Relaxed crystal structures

DyFe2Co9 (P4/mbm), relaxed in r2SCAN:
{"group": "P4/mbm", "cell": {"a": 7.973, "c": 4.693}, "sites": [["Dy", "2a", 0, 0, 0], ["Fe", "4g", 0.1162, 0.6162, 0], ["Co", "2c", 0, 0.5, 0.5], ["Co", "8j", 0.068, 0.7865, 0.5], ["Co", "8k", 0.3222, 0.8222, 0.2354]]}

DyFeB4 (Pbam), relaxed in r2SCAN:
{"group": "Pbam", "cell": {"a": 5.886, "b": 11.391, "c": 3.413}, "sites": [["Dy", "4g", 0.1267, 0.1499, 0], ["Fe", "4g", 0.1277, 0.4153, 0], ["B", "4h", 0.2811, 0.3164, 0.5], ["B", "4h", 0.3607, 0.4676, 0.5], ["B", "4h", 0.3875, 0.0466, 0.5], ["B", "4h", 0.4771, 0.1908, 0.5]]}

Dy2Fe12As7 (P-6), relaxed in r2SCAN:
{"group": "P-6", "cell": {"a": 9.834, "c": 3.718}, "sites": [["Dy", "1c", "1/3", "2/3", 0], ["Dy", "1f", "2/3", "1/3", 0.5], ["Fe", "3j", 0.4374, 0.0398, 0], ["Fe", "3j", 0.1614, 0.2792, 0], ["Fe", "3k", 0.3846, 0.4208, 0.5], ["Fe", "3k", 0.2147, 0.0733, 0.5], ["As", "3j", 0.4117, 0.2721, 0], ["As", "3k", 0.1348, 0.4278, 0.5], ["As", "1a", 0, 0, 0]]}

DyFeSi3 (I4mm), relaxed in r2SCAN:
{"group": "I4mm", "cell": {"a": 4.025, "c": 9.607}, "sites": [["Dy", "2a", 0, 0, 0], ["Fe", "2a", 0, 0, 0.6585], ["Si", "2a", 0, 0, 0.4312], ["Si", "4b", 0, 0.5, 0.257]]}

DyFeB4 (Cmmm), relaxed in r2SCAN:
{"group": "Cmmm", "cell": {"a": 7.24, "b": 9.285, "c": 3.407}, "sites": [["Dy", "4i", 0, 0.3004, 0], ["Fe", "4g", 0.1686, 0, 0], ["B", "4h", 0.3698, 0, 0.5], ["B", "4j", 0, 0.0909, 0.5], ["B", "8q", 0.2229, 0.155, 0.5]]}

DyFe2B6 (Immm), relaxed in r2SCAN:
{"group": "Immm", "cell": {"a": 3.085, "b": 6.301, "c": 8.216}, "sites": [["Dy", "2a", 0, 0, 0], ["Fe", "4j", 0.5, 0, 0.3429], ["B", "4h", 0, 0.1441, 0.5], ["B", "8l", 0, 0.2384, 0.3051]]}

Dy2FeB6 (Pmma), relaxed in r2SCAN:
{"group": "Pmma", "cell": {"a": 6.112, "b": 3.547, "c": 8.539}, "sites": [["Dy", "2e", 0.25, 0, 0.8704], ["Dy", "2c", 0, 0, 0.5], ["Fe", "2e", 0.25, 0, 0.2156], ["B", "4j", 0.0992, 0.5, 0.0839], ["B", "4j", 0.0153, 0.5, 0.2771], ["B", "2f", 0.25, 0.5, 0.3851], ["B", "2f", 0.25, 0.5, 0.6318]]}

DyFe4Te4 (Cmmm), relaxed in r2SCAN:
{"group": "Cmmm", "cell": {"a": 5.301, "b": 14.929, "c": 5.333}, "sites": [["Dy", "2a", 0, 0, 0], ["Fe", "8m", 0.25, 0.25, 0.2574], ["Te", "4j", 0, 0.12, 0.5], ["Te", "4i", 0, 0.3765, 0]]}

DyFe3Te4 (C2/m), relaxed in r2SCAN:
{"group": "C2/m", "cell": {"a": 7.593, "b": 4.108, "c": 13.35, "beta": 106.25}, "sites": [["Dy", "2a", 0, 0, 0], ["Fe", "2d", 0, 0.5, 0.5], ["Fe", "4i", 0.3872, 0, 0.3009], ["Te", "4i", 0.1161, 0, 0.3872], ["Te", "4i", 0.2567, 0, 0.8573]]}

Dy3Fe2B10 (P2/m), relaxed in r2SCAN:
{"group": "P2/m", "cell": {"a": 5.819, "b": 3.53, "c": 7.574, "beta": 101.7}, "sites": [["Dy", "2m", 0.9347, 0, 0.2411], ["Dy", "1g", 0.5, 0, 0.5], ["Fe", "2m", 0.402, 0, 0.1225], ["B", "2n", 0.1485, 0.5, 0.0525], ["B", "2n", 0.2885, 0.5, 0.2802], ["B", "2n", 0.6076, 0.5, 0.2917], ["B", "2n", 0.6342, 0.5, 0.0718], ["B", "2n", 0.1588, 0.5, 0.4986]]}

Dy2Fe2Te (P63/mmc), relaxed in r2SCAN:
{"group": "P6_3/mmc", "cell": {"a": 3.962, "c": 16.227}, "sites": [["Dy", "4f", "1/3", "2/3", 0.1314], ["Fe", "2b", 0, 0, 0.25], ["Fe", "2d", "1/3", "2/3", 0.75], ["Te", "2a", 0, 0, 0]]}

DyFeB4 (P2/m), relaxed in r2SCAN:
{"group": "P2/m", "cell": {"a": 5.886, "b": 3.41, "c": 17.161, "beta": 94.8}, "sites": [["Dy", "2m", 0.7678, 0, 0.0665], ["Dy", "2m", 0.0697, 0, 0.2666], ["Dy", "2m", 0.6023, 0, 0.4001], ["Fe", "2m", 0.278, 0, 0.1111], ["Fe", "2m", 0.5604, 0, 0.2236], ["Fe", "2m", 0.1139, 0, 0.4436], ["B", "2n", 0.1095, 0.5, 0.0433], ["B", "2n", 0.4116, 0.5, 0.0407], ["B", "2n", 0.0523, 0.5, 0.1443], ["B", "2n", 0.5241, 0.5, 0.1364], ["B", "2n", 0.7299, 0.5, 0.2891], ["B", "2n", 0.4262, 0.5, 0.2939], ["B", "2n", 0.7852, 0.5, 0.1886], ["B", "2n", 0.3134, 0.5, 0.1978], ["B", "2n", 0.2511, 0.5, 0.3777], ["B", "2n", 0.9459, 0.5, 0.3729], ["B", "2n", 0.3553, 0.5, 0.4784], ["B", "2n", 0.8799, 0.5, 0.469]]}

DyFeB4 (P4/mmm), relaxed in r2SCAN:
{"group": "P4/mmm", "cell": {"a": 4.193, "c": 3.439}, "sites": [["Dy", "1a", 0, 0, 0], ["Fe", "1c", 0.5, 0.5, 0], ["B", "4o", 0.2028, 0.5, 0.5]]}
